Relaxed structures from a DFT study of the ligand transfer O* + Htfac → O-H* + tfac* (tfac = trifluoroacetylacetonate), which hands tfac to a top Si atom (originally bonded to 4 O) on amorphous SiO2 with 1.4 free OH per nm²

They can include metastable forms and reference structures, such as a clean host or a free molecule. Learned potentials proposed many of the starting structures, and made any amorphous part.

A slab (C5F3H13O60Si29), relaxed in r2SCAN+rVV10 with the first 34 atoms held:
110
Lattice="12.0481 0 0 -0.1842 12.0409 0 0 0 27.5" pbc="T T F"
H 6.495 8.504 6
H 1.397 2.37 6.221
H 5.891 4.253 6.189
H 11.44 11.547 6.235
O 0.269 11.591 6.618
O 0.771 2.226 6.933
O 8.161 3.645 7.092
H 10.633 4.226 7.212
Si 6.606 3.958 7.436
Si 6.571 8.685 7.449
Si 0.771 0.764 7.654
O 7.192 10.182 7.743
H 2.94 4.14 7.884
Si 9.444 3.98 8.027
O 5.941 2.668 8.148
O 7.549 7.546 8.092
O 5.076 8.57 8.086
O 2.237 0.405 8.21
O 6.488 5.182 8.481
O 9.145 0.083 8.704
O 11.695 0.874 8.784
O 9.067 5.368 8.81
O 3.884 10.753 8.875
O 9.703 2.679 8.951
Si 7.654 6.183 8.968
Si 7.948 10.878 9
Si 3.326 0.06 9.347
Si 10.2 1.178 9.301
Si 4.285 9.267 9.312
O 8.806 9.659 9.647
O 2.968 8.441 9.835
O 6.863 11.426 10.101
O 5.329 9.28 10.562
O 2.308 11.819 10.685
Si 2.977 4.295 9.356
O 3.055 5.887 9.533
Si 5.341 2.508 9.635
O 4.483 1.144 9.653
O 4.337 3.703 10.003
O 1.747 3.634 10.206
O 6.593 2.647 10.649
O 7.396 6.405 10.551
Si 2.857 7.045 10.614
O 10.469 1.079 10.869
O 1.407 6.804 11.304
Si 9.111 9.528 11.277
O 9.177 3.247 11.54
O 4.093 7.127 11.673
O 10.525 10.173 11.727
Si 7.073 11.625 11.68
Si 7.741 2.519 11.756
Si 1.381 3.321 11.768
O 9.02 7.997 11.786
O 8.12 0.939 11.853
Si 10.465 2.301 11.921
O 11.821 3.158 11.884
Si 7.739 7.012 12.012
Si 5.053 8.421 11.956
O 7.956 10.341 12.085
Si 2.035 0.296 12.163
O 2.106 1.933 12.23
O 6.458 7.874 12.514
O 0.316 11.923 12.497
O 5.798 11.933 12.645
O 1.809 4.623 12.677
Si 1.223 6.154 12.786
O 4.322 9.396 13.009
Si 11.344 10.764 13.005
O 8.065 5.885 13.131
O 7.232 2.965 13.196
O 10.214 1.59 13.33
O 2.831 11.642 13.256
O 11.764 6.066 13.388
O 0.241 9.563 13.541
O 1.943 7.301 13.714
Si 3.618 10.44 14.022
Si 9.34 0.519 14.223
O 10.266 11.325 14.15
Si 6.267 0.086 14.276
O 7.701 11.709 14.317
Si 1.205 8.59 14.416
Si 8.264 5.702 14.744
Si 7.557 2.648 14.756
O 2.479 9.564 14.866
O 4.865 11.175 14.867
O 6.272 1.577 14.995
Si 11.408 6.35 14.965
O 9.793 6.182 15.118
O 8.831 1.73 15.255
O 7.882 4.168 15.274
O 0.062 7.821 15.356
O 7.233 6.716 15.465
O 0.093 5.222 15.867
H 7.397 9.431 16.172
H 7.422 6.917 16.39
H 0.184 5.424 16.803
H 8.057 10.781 17.117
C 7.75 9.739 17.162
F 0.861 9.827 17.396
H 10.452 10.287 17.49
C 8.87 8.859 17.563
C 10.181 9.26 17.674
O 8.531 7.604 17.799
H 6.914 9.623 17.854
H 9.4 7.11 17.992
F 1.452 7.821 17.973
C 11.167 8.297 17.985
O 10.948 7.083 18.162
C 0.562 8.787 18.192
F 0.704 9.201 19.465

A slab (C5F3H13O60Si29), relaxed in r2SCAN+rVV10 with the first 34 atoms held:
110
Lattice="12.0481 0 0 -0.1842 12.0409 0 0 0 27.5" pbc="T T F"
H 6.495 8.504 6
H 1.397 2.37 6.221
H 5.891 4.253 6.189
H 11.44 11.547 6.235
O 0.269 11.591 6.618
O 0.771 2.226 6.933
O 8.161 3.645 7.092
H 10.633 4.226 7.212
Si 6.606 3.958 7.436
Si 6.571 8.685 7.449
Si 0.771 0.764 7.654
O 7.192 10.182 7.743
H 2.94 4.14 7.884
Si 9.444 3.98 8.027
O 5.941 2.668 8.148
O 7.549 7.546 8.092
O 5.076 8.57 8.086
O 2.237 0.405 8.21
O 6.488 5.182 8.481
O 9.145 0.083 8.704
O 11.695 0.874 8.784
O 9.067 5.368 8.81
O 3.884 10.753 8.875
O 9.703 2.679 8.951
Si 7.654 6.183 8.968
Si 7.948 10.878 9
Si 3.326 0.06 9.347
Si 10.2 1.178 9.301
Si 4.285 9.267 9.312
O 8.806 9.659 9.647
O 2.968 8.441 9.835
O 6.863 11.426 10.101
O 5.329 9.28 10.562
O 2.308 11.819 10.685
Si 2.978 4.292 9.356
O 3.065 5.885 9.526
Si 5.342 2.506 9.635
O 4.484 1.142 9.652
O 4.337 3.7 10.005
O 1.748 3.633 10.205
O 7.383 6.411 10.547
O 6.594 2.645 10.647
Si 2.857 7.042 10.606
O 10.462 1.075 10.869
O 1.403 6.802 11.282
Si 9.109 9.531 11.278
O 9.174 3.244 11.541
O 4.093 7.125 11.668
O 10.523 10.168 11.733
Si 7.068 11.625 11.682
Si 7.737 2.519 11.758
Si 1.374 3.319 11.766
O 9.011 7.998 11.782
O 8.113 0.939 11.861
Si 10.461 2.296 11.923
O 11.815 3.155 11.876
Si 7.742 7.006 12.005
Si 5.05 8.419 11.953
O 7.948 10.336 12.086
Si 2.029 0.292 12.163
O 2.099 1.93 12.23
O 6.447 7.848 12.535
O 0.313 11.912 12.499
O 5.793 11.926 12.648
O 1.795 4.628 12.669
Si 1.208 6.161 12.766
O 4.327 9.383 13.023
Si 11.336 10.76 13.016
O 8.077 5.867 13.109
O 7.221 2.979 13.192
O 10.212 1.589 13.334
O 11.742 6.102 13.346
O 2.827 11.63 13.252
O 0.228 9.557 13.56
O 1.942 7.302 13.691
Si 3.61 10.434 14.027
O 10.256 11.328 14.148
Si 9.334 0.524 14.234
Si 6.262 0.086 14.281
O 7.695 11.713 14.328
Si 1.195 8.574 14.421
Si 8.273 5.706 14.731
Si 7.542 2.658 14.754
Si 11.412 6.326 14.942
O 2.474 9.552 14.87
O 4.856 11.173 14.869
O 6.259 1.584 14.987
O 9.791 6.174 15.116
H 6.446 6.921 15.074
O 8.819 1.75 15.246
O 7.846 4.19 15.27
O 0.08 7.781 15.364
O 7.303 6.774 15.481
O 0.107 5.135 15.741
H 7.775 9.523 16.454
H -0.005 5.168 16.7
O 10.128 8.776 17.402
H 10.77 8.017 17.541
C 7.85 9.325 17.527
C 8.94 8.347 17.745
F 10.222 3.876 17.924
H 6.897 8.951 17.89
O 11.007 6.458 17.978
H 8.095 10.27 18.015
C 8.744 7.068 18.233
C 9.827 6.178 18.285
H 7.748 6.737 18.479
F 8.283 4.396 18.74
C 9.583 4.728 18.736
F 10.056 4.546 19.98

A slab (C5F3H13O60Si29), relaxed in r2SCAN+rVV10 with the first 34 atoms held:
110
Lattice="12.0481 0 0 -0.1842 12.0409 0 0 0 27.5" pbc="T T F"
H 6.495 8.504 6
H 1.397 2.37 6.221
H 5.891 4.253 6.189
H 11.44 11.547 6.235
O 0.269 11.591 6.618
O 0.771 2.226 6.933
O 8.161 3.645 7.092
H 10.633 4.226 7.212
Si 6.606 3.958 7.436
Si 6.571 8.685 7.449
Si 0.771 0.764 7.654
O 7.192 10.182 7.743
H 2.94 4.14 7.884
Si 9.444 3.98 8.027
O 5.941 2.668 8.148
O 7.549 7.546 8.092
O 5.076 8.57 8.086
O 2.237 0.405 8.21
O 6.488 5.182 8.481
O 9.145 0.083 8.704
O 11.695 0.874 8.784
O 9.067 5.368 8.81
O 3.884 10.753 8.875
O 9.703 2.679 8.951
Si 7.654 6.183 8.968
Si 7.948 10.878 9
Si 3.326 0.06 9.347
Si 10.2 1.178 9.301
Si 4.285 9.267 9.312
O 8.806 9.659 9.647
O 2.968 8.441 9.835
O 6.863 11.426 10.101
O 5.329 9.28 10.562
O 2.308 11.819 10.685
Si 2.978 4.292 9.355
O 3.069 5.885 9.525
Si 5.341 2.505 9.635
O 4.485 1.142 9.651
O 4.336 3.699 10.005
O 1.747 3.635 10.203
O 7.381 6.413 10.547
O 6.594 2.645 10.647
Si 2.861 7.041 10.605
O 10.46 1.075 10.869
O 1.406 6.803 11.278
Si 9.108 9.533 11.278
O 9.171 3.245 11.539
O 4.097 7.124 11.668
O 10.519 10.174 11.731
Si 7.065 11.625 11.683
Si 7.736 2.519 11.759
Si 1.373 3.32 11.765
O 9.012 8 11.781
O 8.111 0.939 11.862
Si 10.458 2.298 11.922
O 11.814 3.153 11.874
Si 7.745 7.005 12.004
Si 5.05 8.42 11.955
O 7.944 10.335 12.085
Si 2.028 0.294 12.162
O 2.1 1.932 12.228
O 6.449 7.851 12.544
O 0.308 11.921 12.495
O 5.787 11.925 12.644
O 1.79 4.628 12.668
Si 1.2 6.16 12.759
O 4.326 9.382 13.023
Si 11.333 10.769 13.013
O 8.081 5.876 13.116
O 7.221 2.981 13.192
O 10.207 1.594 13.334
O 11.724 6.101 13.317
O 2.82 11.628 13.252
O 0.225 9.567 13.556
O 1.924 7.3 13.694
Si 3.604 10.432 14.028
O 10.252 11.333 14.148
Si 9.327 0.527 14.229
Si 6.256 0.085 14.279
O 7.689 11.715 14.32
Si 1.184 8.578 14.418
Si 8.265 5.697 14.74
Si 7.534 2.658 14.755
Si 11.405 6.32 14.915
H 6.679 7.233 14.893
O 2.467 9.549 14.867
O 4.851 11.172 14.866
O 6.252 1.583 14.984
O 9.795 6.141 15.118
O 8.813 1.748 15.246
O 7.842 4.185 15.277
O 0.042 7.789 15.342
O 7.266 6.746 15.479
O 0.141 5.157 15.715
H 0.253 5.314 16.663
H 7.133 8.02 17.528
F 0.675 9.576 17.642
F 1.747 7.692 17.725
H 9.947 6.052 18.239
O 11.53 6.369 18.174
C 11.462 7.616 18.205
O 8.998 6.379 18.289
C 9.056 7.689 18.298
C 0.745 8.387 18.265
C 10.267 8.355 18.256
H 7.845 9.445 18.34
H 10.289 9.433 18.259
C 7.742 8.364 18.366
H 7.228 8.065 19.283
F 1.058 8.626 19.553
